Relaxed structures from a DFT study of these cases:
- an O vacancy with added 2 H near the interface of amorphous HfO2 on amorphous InGa3Zn2O8
- an O vacancy near the interface of amorphous HfO2 on amorphous InGa3Zn2O8

They can include metastable forms and reference structures, such as a clean host or a free molecule. Learned potentials proposed many of the starting structures, and made any amorphous part.

A periodic cell (Ga30H2Hf40In10O159Zn20, charge +4), relaxed in HSE06:
261
Lattice="11 0 0 0 11 0 0 0 25.96" pbc="T T T"
Ga 0.876 4.897 0.224
O 0.611 1.416 0.494
Ga 1.851 9.346 0.583
O 4.57 5.718 0.74
O 4.44 10.94 0.653
O 0.643 7.986 0.791
O 3.502 8.449 0.919
Zn 4.854 1.854 0.971
O 10.286 5.838 0.99
In 9.684 2.422 1.052
O 7.714 9.955 1.329
O 1.867 5.584 1.681
O 7.255 5.838 1.724
Zn 7.3 0.825 1.767
Zn 7.156 7.945 1.783
In 9.787 9.856 1.884
O 1.001 10.35 1.931
O 3.211 1.961 2.091
Zn 5.774 4.562 2.099
Ga 4.578 9.767 2.114
Ga 1.425 1.322 2.191
O 6.252 2.602 2.168
Ga 0.505 6.807 2.311
O 9.14 7.825 2.33
Zn 2.721 3.841 2.363
In 3.486 6.812 2.439
O 9.344 0.881 2.502
O 8.922 3.658 2.539
O 0.858 3.148 2.596
Ga 8.961 5.52 2.56
O 5.32 8.083 2.817
O 5.814 0.043 3.047
O 1.696 7.878 3.227
O 4.17 4.798 3.312
O 3.35 10.187 3.424
O 10.63 5.773 3.587
Zn 4.109 1.031 3.655
Zn 7.58 2.853 3.66
Ga 1.51 9.707 3.7
O 1.155 0.742 4.051
Ga 0.37 4.15 4.078
O 10.282 9.67 4.07
O 8.201 6.044 4.281
In 10.065 0.821 4.532
In 9.072 7.936 4.481
Ga 6.748 10.629 4.551
O 3.659 6.942 4.684
Ga 5.529 7.838 4.676
O 7.136 8.867 4.724
O 8.01 0.961 5.01
O 10.326 2.958 5.052
O 6.645 3.587 5.126
Ga 3.651 5.075 5.097
O 3.678 2.035 5.179
O 1.83 4.691 5.151
Ga 7.294 5.204 5.601
O 1.679 9.436 5.578
O 5.899 6.376 5.721
In 1.959 1.191 5.942
Ga 2.798 8.057 5.865
O 5.849 0.21 6.051
Zn 5.102 2.843 6.14
O 4.572 8.701 6.287
O 9.812 7.806 6.421
Zn 10.976 9.329 6.526
O 10.763 0.317 6.584
Ga 7.421 1.081 6.828
O 4.075 4.48 6.835
Ga 10.454 3.228 6.853
Zn 1.623 5.223 7.081
O 1.162 2.605 7.244
Ga 4.703 10.331 7.169
O 10.738 4.96 7.342
O 8.09 5.202 7.295
O 2.084 7.17 7.288
O 3.026 0.097 7.408
Zn 5.573 7.247 7.382
Ga 9.55 6.37 7.512
O 6.293 2.316 7.614
O 9.075 2.257 7.644
O 8.229 10.712 7.86
Ga 9.867 0.517 8.245
O 7.094 7.714 8.425
In 7.659 3.605 8.666
O 0.279 9.82 8.681
O 5.679 10.44 8.727
Ga 4.25 4.599 8.751
O 4.48 6.573 8.845
Ga 2.107 10.303 8.803
Zn 1.904 2.401 8.93
Ga 2.724 7.243 9.038
Ga 7.33 9.433 8.957
O 2.365 5.263 9.179
O 9.99 6.936 9.234
Zn 5.427 1.462 9.282
O 3.819 2.803 9.301
O 3.401 9.089 9.258
O 6.014 4.623 9.61
O 1.965 0.658 10.026
Ga 10.634 8.569 9.952
O 9.822 0.961 10.087
O 7.11 2.053 10.12
In 6.223 6.689 10.169
O 1.407 7.743 10.304
O 8.838 9.308 10.257
O 0.871 3.081 10.453
O 8.815 4.169 10.474
Ga 4.575 9.83 10.599
Ga 9.411 5.907 10.656
O 6.171 8.858 10.738
Ga 1.572 4.741 10.761
O 4.759 0.616 10.965
Zn 0.425 0.235 11.056
Ga 8.21 0.944 11.06
In 3.282 1.983 11.318
O 8.009 6.834 11.321
Zn 7.046 3.521 11.518
O 0.021 5.517 11.535
In 10.205 2.944 11.7
O 3.051 4.094 11.747
O 4.882 6.679 11.818
Ga 7.78 8.811 11.764
O 0.206 9.341 11.88
Ga 1.899 8.317 12.028
O 3.505 9.269 12.124
O 7.58 10.724 12.253
O 8.317 2.232 12.507
Ga 4.345 5.11 12.503
O 10.845 1.089 12.668
O 5.862 4.104 12.846
O 2.089 6.682 12.925
H 10.472 8.095 12.867
O 2.616 1.097 13.036
Zn 5.53 7.855 13.167
O 0.558 3.654 13.278
O 10.259 7.441 13.549
O 7.354 8.283 13.467
Zn 10.377 10.349 13.498
Hf 0.353 5.651 13.629
Zn 3.213 10.348 13.742
Hf 7.225 0.776 14.06
Hf 1.147 1.9 14.147
O 4.141 5.346 14.389
O 1.944 8.793 14.383
O 5.484 1.968 14.464
Zn 8.526 7.134 14.479
O 9.542 5.255 14.559
O 8.822 10.645 14.676
Hf 3.06 7.111 14.799
Hf 5.524 3.95 14.932
O 4.813 8.123 14.919
O 0.457 0.042 15.144
O 1.447 5.836 15.322
O 6.021 10.669 15.295
O 8.074 2.076 15.408
O 10.557 2.385 15.378
O 2.487 2.44 15.539
O 3.203 10.71 15.664
Hf 9.153 3.812 15.819
O 7.09 4.801 15.775
Hf 9.66 0.782 16.116
Hf 4.555 1.143 16.134
O 7.83 7.638 16.272
Hf 1.459 9.603 16.265
Hf 6.146 8.949 16.445
O 4.763 3.306 16.667
O 2.617 7.674 16.735
O 10.872 7.932 16.7
O 0.14 4.175 17.005
Hf 1.996 3.108 17.325
Hf 0.965 6.296 17.254
O 5.375 7.229 17.469
O 10.336 10.373 17.48
O 5.924 1.141 17.619
O 8.789 4.699 17.614
Hf 6.907 5.917 17.591
O 7.617 9.818 17.712
Hf 9.188 8.497 17.782
O 9.388 1.902 17.873
H 9.323 5.452 17.933
O 3.406 1.742 18.002
O 2.25 9.99 18.018
O 2.353 4.941 18.132
O 5.066 9.655 18.061
O 0.871 1.937 18.516
Hf 3.691 8.126 18.53
Hf 5.294 2.797 18.744
O 8.273 6.904 18.742
O 6.139 4.617 18.773
Hf 10.303 3.583 18.943
O 10.811 5.754 18.92
O 1.679 7.506 19.074
Hf 10.134 0.471 19.232
Hf 6.472 10.95 19.25
Hf 2.77 0.41 19.446
O 10.176 8.433 19.553
O 6.962 2.072 19.779
O 3.882 6.504 19.819
O 4.7 0.929 20.044
Hf 1.826 5.666 20.077
O 8.449 10.758 20.072
O 8.93 4.456 20.154
O 3.335 9.45 20.181
O 0.813 10.827 20.188
O 0.815 3.9 20.366
O 9.948 2.069 20.502
O 4.381 3.508 20.451
Hf 9.494 6.446 20.494
Hf 0.937 8.803 20.614
O 6.22 9.768 20.982
O 2.426 1.666 21.129
Hf 7.684 3.24 21.263
O 0.432 6.788 21.327
O 8.137 7.681 21.339
Hf 4.696 5.358 21.363
Hf 0.613 2.265 21.634
O 6.676 4.942 21.775
Hf 8.171 9.623 21.828
O 2.654 5.573 21.88
Hf 4.437 9.069 21.94
Hf 4.286 2.035 22.027
O 10.359 9.482 21.958
O 5.346 7.2 22.111
O 2.315 8.443 22.183
O 9.142 5.629 22.412
O 6.285 2.176 22.494
O 4.252 10.992 22.55
O 8.734 2.837 22.95
Hf 7.291 6.667 22.948
O 4.285 3.983 22.952
O 0.529 3.473 23.197
Hf 1.663 6.805 23.188
O 0.489 0.941 23.293
O 7.315 8.678 23.504
O 8.737 10.753 23.499
Hf 10.707 10.16 23.8
Hf 9.675 4.401 23.927
O 0.343 8.219 24.017
O 3.203 1.75 24.067
O 4.315 8.944 24.058
Hf 7.15 2.181 24.402
O 5.856 5.924 24.464
O 3.161 6.364 24.45
O 6.124 0.308 24.636
O 0.336 5.809 24.55
Hf 3.963 10.889 24.592
O 8.577 6.447 24.683
Hf 1.311 2.202 24.752
Hf 4.185 4.474 24.862
O 1.956 10.35 25.023
O 8.093 3.868 25.126
Hf 7.54 9.967 25.172
O 5.476 2.993 25.405
Hf 4.71 7.457 25.374
Hf 10.203 7.374 25.459
O 9.64 9.414 25.547
O 10.711 3.521 25.575
O 2.37 3.834 25.589
Zn 7.262 5.456 25.822
O 8.227 1.228 25.887
O 6.395 8.336 25.936

A periodic cell (Ga30H2Hf40In10O159Zn20, charge +2), relaxed in HSE06:
261
Lattice="11 0 0 0 11 0 0 0 25.96" pbc="T T T"
O 6.298 8.393 0
Ga 0.863 4.839 0.193
O 0.637 1.333 0.394
Ga 1.806 9.355 0.572
O 4.521 5.738 0.727
O 4.297 10.981 0.66
O 0.502 8.077 0.848
O 10.277 5.837 0.947
O 3.448 8.457 0.91
Zn 4.769 1.882 1.003
In 9.749 2.428 1.103
O 7.717 9.962 1.3
Zn 7.294 0.844 1.704
O 1.83 5.505 1.67
O 7.187 5.847 1.71
Zn 7.079 7.962 1.782
In 9.784 9.799 1.843
O 1.036 10.365 1.958
Ga 1.403 1.285 2.146
O 6.227 2.611 2.144
Zn 5.713 4.571 2.096
Ga 4.497 9.77 2.098
O 3.153 2.018 2.191
Ga 0.514 6.768 2.273
O 0.595 3.02 2.395
In 3.467 6.759 2.449
O 9.018 7.78 2.352
O 9.345 0.851 2.473
Ga 8.898 5.607 2.538
O 8.91 3.719 2.551
Zn 2.62 3.835 2.707
O 5.216 8.069 2.861
O 5.772 0.043 2.983
O 1.726 7.846 3.149
O 4.226 4.908 3.374
O 3.342 10.161 3.481
Zn 7.56 2.865 3.62
O 10.595 5.786 3.551
Zn 4.048 1.003 3.708
Ga 1.514 9.65 3.735
Ga 0.157 4.06 3.885
O 10.28 9.633 3.997
O 1.164 0.744 4.09
O 8.192 6.042 4.306
In 10.077 0.781 4.503
In 9.031 7.953 4.499
Ga 6.736 10.637 4.468
O 1.89 4.263 4.576
Ga 5.431 7.865 4.711
O 7.078 8.874 4.696
O 8.013 0.954 4.94
O 3.471 6.894 4.888
O 10.241 2.95 5.032
O 6.617 3.554 5.104
Ga 3.451 5.051 5.159
O 3.687 1.952 5.284
Ga 7.213 5.188 5.552
O 1.602 9.298 5.593
O 5.893 6.429 5.72
O 5.861 0.22 5.982
In 1.901 1.256 6.012
Ga 2.747 8.019 6.121
Zn 5.064 2.91 6.156
O 4.558 8.681 6.352
O 9.697 7.901 6.471
O 10.784 0.323 6.574
Ga 7.421 1.109 6.745
Zn 10.989 9.323 6.667
Ga 10.44 3.387 6.793
O 4.071 4.53 6.843
Ga 4.722 10.371 7.106
O 1.046 2.641 7.315
O 10.521 5.134 7.288
O 7.926 5.183 7.284
O 3.02 0.017 7.396
Zn 5.623 7.213 7.413
O 6.3 2.319 7.578
O 9.077 2.331 7.579
Ga 9.123 6.586 7.61
O 2.042 7.409 7.708
O 8.266 10.769 7.781
Ga 9.876 0.648 8.191
Zn 0.944 5.861 8.218
O 7.363 7.617 8.268
O 5.737 10.366 8.634
In 7.682 3.599 8.666
O 0.411 9.782 8.663
Ga 4.211 4.659 8.765
Ga 7.422 9.407 8.81
O 4.535 6.636 8.916
Ga 2.188 10.334 8.889
Zn 1.77 2.625 9.018
Zn 5.44 1.556 9.183
O 3.759 2.879 9.179
O 10.161 6.873 9.231
Ga 2.833 7.382 9.443
O 6.022 4.622 9.605
O 2.35 5.455 9.582
O 3.427 9.166 9.598
O 1.94 0.761 9.985
O 9.88 0.985 10.031
Ga 10.721 8.649 9.974
O 7.169 2.048 10.083
O 8.949 9.313 10.061
In 6.328 6.638 10.182
O 8.833 4.179 10.483
O 6.415 8.818 10.497
O 1.318 7.801 10.623
Ga 4.859 9.903 10.631
O 1.085 3.138 10.748
Ga 9.532 5.882 10.707
O 4.827 0.723 10.792
Ga 8.289 0.936 11.008
Zn 0.453 0.403 11.112
In 3.286 1.984 11.224
Ga 1.822 4.792 11.333
O 8.141 6.893 11.276
Zn 7.167 3.479 11.52
Ga 7.97 8.819 11.589
O 3.491 4.013 11.709
O 10.97 5.313 11.697
O 5.128 6.638 11.898
O 0.035 9.553 11.873
In 10.244 3.141 12.003
O 7.729 10.644 12.2
O 4.537 9.417 12.371
O 8.296 2.098 12.511
Ga 1.101 8.016 12.505
Ga 4.686 5.034 12.554
O 10.919 1.278 12.783
O 2.101 6.299 12.842
O 2.745 0.926 12.924
O 6.188 4.084 12.981
Zn 5.593 8.047 13.156
O 1.255 3.665 13.351
O 7.636 8.306 13.417
Zn 10.333 10.438 13.439
O 10.569 7.334 13.466
Zn 3.42 10.216 13.605
Hf 0.299 5.452 13.843
O 9.713 4.203 13.858
H 7.732 9.119 13.94
Hf 7.349 0.855 14.07
Hf 1.474 1.874 14.115
O 2.085 8.601 14.055
O 4.285 5.228 14.412
O 5.672 2.019 14.735
Hf 3.158 6.914 14.722
Zn 9.042 7.274 14.674
O 8.853 10.654 14.687
Hf 5.776 4.024 15.049
O 4.917 7.917 14.958
O 0.513 10.831 15.055
O 6.114 10.579 15.23
O 8.392 2.094 15.349
O 1.573 5.739 15.396
O 2.918 2.352 15.518
H 9.97 5.898 15.486
O 3.276 10.525 15.522
O 7.411 5.005 15.564
O 0.219 2.266 15.725
Hf 9.179 3.928 15.831
Hf 9.89 0.794 16.098
Hf 4.559 0.954 16.129
O 7.982 7.909 16.112
Hf 1.557 9.467 16.156
Hf 6.14 8.844 16.459
O 2.691 7.659 16.628
O 10.94 8.001 16.666
O 5.446 3.943 17.036
O 10.976 4.258 16.999
Hf 1.789 2.995 17.143
Hf 0.87 6.269 17.251
O 10.117 10.352 17.486
O 5.91 1.172 17.603
O 5.503 7.151 17.554
O 8.489 4.281 17.703
O 9.512 1.848 17.837
Hf 6.864 5.569 17.832
Hf 9.123 8.47 17.777
O 3.47 1.883 17.889
O 4.909 9.677 17.897
O 7.467 9.663 17.9
O 2.094 10.123 17.878
O 2.232 4.795 18.054
O 0.999 1.801 18.524
Hf 3.712 8.033 18.476
O 8.254 6.823 18.674
Hf 5.261 2.816 18.813
Hf 10.092 3.663 18.917
O 10.793 5.739 18.951
O 1.68 7.45 18.97
Hf 10.084 0.44 19.229
Hf 6.415 10.939 19.238
Hf 2.668 0.499 19.326
O 6.114 4.71 19.441
O 10.169 8.397 19.537
O 3.856 6.425 19.711
O 6.909 2.054 19.783
O 4.617 0.913 19.971
Hf 1.806 5.574 20.017
O 3.247 9.397 20.072
O 8.39 10.782 20.09
O 0.769 10.787 20.162
O 0.751 3.869 20.341
O 8.875 4.507 20.258
O 9.877 2.081 20.433
O 4.197 3.434 20.45
Hf 9.481 6.485 20.474
Hf 0.966 8.771 20.542
O 6.153 9.751 20.929
O 2.358 1.602 21.116
Hf 4.761 5.304 21.235
Hf 7.594 3.248 21.276
O 0.446 6.774 21.28
O 8.076 7.683 21.312
Hf 0.547 2.252 21.562
O 2.683 5.581 21.806
Hf 8.124 9.621 21.806
Hf 4.377 9.041 21.882
O 10.313 9.448 21.928
Hf 4.202 2.004 22.026
O 6.659 4.903 21.99
O 5.307 7.18 22.017
O 2.293 8.435 22.145
O 6.224 2.14 22.488
O 9.156 5.72 22.468
O 4.226 10.957 22.52
O 8.7 2.815 22.907
O 4.263 3.963 22.92
Hf 7.25 6.683 22.957
O 0.474 3.454 23.133
Hf 1.644 6.771 23.121
O 0.442 0.92 23.241
O 7.207 8.712 23.471
O 8.7 10.737 23.475
Hf 10.683 10.133 23.755
Hf 9.662 4.365 23.864
O 3.167 1.703 24.012
O 0.351 8.196 23.988
O 4.282 8.919 24.011
Hf 7.095 2.206 24.408
O 3.111 6.363 24.43
O 0.313 5.782 24.514
O 5.799 5.969 24.465
Hf 3.93 10.854 24.567
O 6.084 0.308 24.677
Hf 1.273 2.176 24.685
O 8.479 6.594 24.727
Hf 4.148 4.486 24.81
O 8.023 3.941 25.02
O 1.928 10.289 24.971
Hf 7.511 9.954 25.142
O 5.419 2.998 25.408
Hf 10.194 7.348 25.409
Hf 4.646 7.459 25.37
O 10.669 3.49 25.53
O 2.33 3.818 25.472
O 9.61 9.405 25.496
Zn 7.22 5.489 25.808
O 8.213 1.304 25.877

A periodic cell (Ga30H2Hf40In10O159Zn20, charge +2), relaxed in HSE06:
261
Lattice="11 0 0 0 11 0 0 0 25.96" pbc="T T T"
O 6.305 8.392 0.003
Ga 0.868 4.842 0.197
O 0.637 1.33 0.393
Ga 1.812 9.352 0.57
O 4.525 5.739 0.729
O 4.299 10.981 0.661
O 0.525 8.059 0.838
O 3.454 8.457 0.911
Zn 4.769 1.883 1.002
O 10.278 5.835 0.952
In 9.749 2.427 1.103
O 7.716 9.962 1.31
Zn 7.293 0.845 1.71
O 1.834 5.501 1.677
O 7.19 5.848 1.716
Zn 7.084 7.96 1.784
In 9.784 9.804 1.845
O 1.033 10.359 1.955
Ga 1.403 1.281 2.145
O 6.227 2.609 2.147
Zn 5.716 4.57 2.097
Ga 4.5 9.768 2.098
O 3.153 2.014 2.19
Ga 0.516 6.765 2.276
O 9.028 7.781 2.349
O 0.595 3.016 2.397
In 3.468 6.757 2.448
O 9.346 0.853 2.476
Ga 8.903 5.602 2.538
O 8.91 3.716 2.551
Zn 2.621 3.83 2.706
O 5.219 8.066 2.859
O 5.772 0.04 2.987
O 1.726 7.844 3.152
O 4.228 4.902 3.372
O 3.341 10.159 3.478
Zn 7.562 2.862 3.621
O 10.598 5.782 3.554
Zn 4.049 1 3.706
Ga 1.514 9.649 3.733
Ga 0.16 4.055 3.887
O 10.283 9.633 3.998
O 1.166 0.741 4.089
O 8.196 6.038 4.307
In 10.08 0.778 4.505
In 9.035 7.95 4.495
Ga 6.738 10.632 4.469
O 1.892 4.253 4.578
Ga 5.436 7.859 4.706
O 7.082 8.869 4.693
O 8.016 0.946 4.943
O 3.472 6.887 4.884
O 10.24 2.944 5.031
O 6.623 3.547 5.108
Ga 3.454 5.044 5.156
O 3.692 1.944 5.285
Ga 7.218 5.182 5.553
O 1.605 9.298 5.591
O 5.894 6.42 5.713
O 5.867 0.214 5.986
In 1.903 1.255 6.011
Ga 2.748 8.015 6.112
Zn 5.069 2.902 6.155
O 4.559 8.677 6.343
O 9.702 7.897 6.465
O 10.786 0.319 6.574
Ga 7.429 1.099 6.749
Zn 10.992 9.32 6.662
Ga 10.438 3.374 6.793
O 4.073 4.522 6.838
Ga 4.72 10.366 7.102
O 1.046 2.636 7.315
O 10.525 5.123 7.279
O 7.931 5.172 7.287
O 3.02 0.013 7.393
Zn 5.622 7.213 7.402
O 6.305 2.309 7.581
O 9.078 2.317 7.584
Ga 9.13 6.575 7.596
O 2.042 7.404 7.699
O 8.271 10.757 7.787
Ga 9.883 0.632 8.198
Zn 0.952 5.852 8.203
O 7.361 7.612 8.255
O 5.735 10.352 8.631
In 7.683 3.584 8.673
O 0.407 9.784 8.662
Ga 4.21 4.653 8.758
Ga 7.423 9.395 8.806
O 4.531 6.633 8.901
Ga 2.186 10.336 8.887
Zn 1.763 2.631 9.021
Zn 5.442 1.554 9.179
O 3.754 2.877 9.174
O 10.18 6.865 9.208
Ga 2.83 7.378 9.434
O 6.018 4.611 9.589
O 2.349 5.455 9.582
O 3.423 9.162 9.591
O 1.941 0.765 9.981
O 9.88 0.965 10.04
Ga 10.726 8.645 9.975
O 7.171 2.026 10.098
O 8.952 9.292 10.07
In 6.316 6.631 10.159
O 8.859 4.133 10.475
O 6.421 8.817 10.492
O 1.321 7.804 10.619
Ga 4.859 9.902 10.609
Ga 9.557 5.839 10.655
O 4.825 0.721 10.778
O 1.086 3.145 10.754
Ga 8.296 0.916 11.027
Zn 0.464 0.41 11.119
In 3.293 1.992 11.215
O 8.149 6.832 11.204
Ga 1.825 4.799 11.347
Zn 7.178 3.444 11.542
Ga 7.963 8.832 11.594
O 3.499 4.019 11.709
O 10.97 5.33 11.701
O 5.128 6.65 11.887
O 0.054 9.566 11.875
In 10.249 3.136 12.015
O 7.764 10.61 12.24
O 4.537 9.441 12.357
O 8.304 2.069 12.527
Ga 4.696 5.046 12.547
Ga 1.127 8.036 12.501
O 10.944 1.287 12.794
O 2.1 6.311 12.841
O 2.765 0.948 12.925
H 7.725 7.108 12.914
O 6.207 4.111 12.98
Zn 5.568 8.083 13.164
O 7.615 8.002 13.298
O 1.258 3.689 13.355
Zn 10.353 10.452 13.446
O 10.592 7.38 13.477
Zn 3.427 10.238 13.601
Hf 0.28 5.469 13.845
O 9.71 4.204 13.855
O 2.111 8.615 14.049
Hf 7.386 0.794 14.109
Hf 1.502 1.901 14.119
O 4.289 5.234 14.403
O 5.707 2.014 14.739
Hf 3.158 6.912 14.721
O 8.91 10.647 14.735
Zn 9.231 7.576 14.794
O 4.908 7.931 14.964
Hf 5.77 4.016 15.051
O 0.543 10.84 15.06
O 6.116 10.583 15.254
O 8.428 2.088 15.363
O 1.569 5.744 15.39
O 2.954 2.381 15.517
H 10.001 5.901 15.489
O 3.292 10.545 15.519
O 7.399 4.993 15.579
O 0.273 2.268 15.743
Hf 9.169 3.948 15.83
Hf 9.93 0.809 16.121
Hf 4.58 0.968 16.134
O 7.994 7.913 16.147
Hf 1.591 9.483 16.149
Hf 6.153 8.845 16.453
O 2.683 7.663 16.625
O 10.909 8.015 16.632
O 5.438 3.942 17.038
O 10.976 4.257 17.006
Hf 1.806 3.005 17.149
Hf 0.851 6.272 17.239
O 5.504 7.154 17.548
O 10.126 10.363 17.513
O 5.923 1.18 17.615
O 8.493 4.292 17.71
Hf 6.867 5.578 17.83
Hf 9.115 8.493 17.818
O 3.481 1.889 17.893
O 9.528 1.858 17.858
O 4.915 9.678 17.894
O 7.463 9.673 17.918
O 2.113 10.129 17.878
O 2.229 4.817 18.047
O 1.017 1.807 18.533
Hf 3.714 8.042 18.47
O 8.248 6.832 18.694
Hf 5.27 2.824 18.818
Hf 10.096 3.67 18.919
O 10.79 5.752 18.95
O 1.675 7.464 18.964
Hf 2.674 0.508 19.33
Hf 10.092 0.451 19.25
Hf 6.42 10.947 19.25
O 6.112 4.722 19.439
O 10.175 8.401 19.556
O 3.856 6.437 19.711
O 6.916 2.062 19.794
O 4.623 0.919 19.978
Hf 1.81 5.59 20.011
O 3.253 9.399 20.077
O 8.397 10.787 20.102
O 0.783 10.788 20.164
O 0.758 3.883 20.339
O 8.878 4.511 20.262
O 9.885 2.092 20.452
O 4.202 3.439 20.453
Hf 9.484 6.486 20.482
Hf 0.977 8.776 20.549
O 6.161 9.758 20.943
O 2.364 1.611 21.122
Hf 4.765 5.31 21.233
Hf 7.604 3.253 21.287
O 0.452 6.779 21.283
O 8.085 7.69 21.323
Hf 0.559 2.273 21.57
O 2.687 5.587 21.802
Hf 8.133 9.627 21.819
Hf 4.383 9.045 21.884
O 10.321 9.463 21.935
Hf 4.208 2.009 22.03
O 6.663 4.907 21.992
O 5.314 7.184 22.02
O 2.298 8.438 22.152
O 6.23 2.144 22.496
O 9.159 5.719 22.469
O 4.227 10.961 22.523
O 8.701 2.822 22.924
O 4.265 3.968 22.921
Hf 7.256 6.686 22.96
O 0.478 3.468 23.143
Hf 1.647 6.772 23.123
O 0.448 0.929 23.244
O 7.222 8.712 23.484
O 8.708 10.742 23.488
Hf 10.693 10.141 23.763
Hf 9.659 4.377 23.881
O 3.172 1.707 24.018
O 0.347 8.197 23.986
O 4.29 8.922 24.014
Hf 7.099 2.206 24.414
O 3.116 6.366 24.43
O 0.319 5.785 24.521
O 5.806 5.97 24.468
Hf 3.932 10.856 24.568
O 6.085 0.309 24.68
Hf 1.277 2.182 24.689
O 8.492 6.571 24.728
Hf 4.152 4.488 24.812
O 8.029 3.933 25.044
O 1.929 10.287 24.969
Hf 7.516 9.96 25.152
O 5.422 3 25.412
Hf 10.198 7.351 25.413
Hf 4.652 7.461 25.37
O 10.674 3.491 25.536
O 2.335 3.821 25.478
O 9.617 9.406 25.509
Zn 7.219 5.487 25.814
O 8.214 1.294 25.882
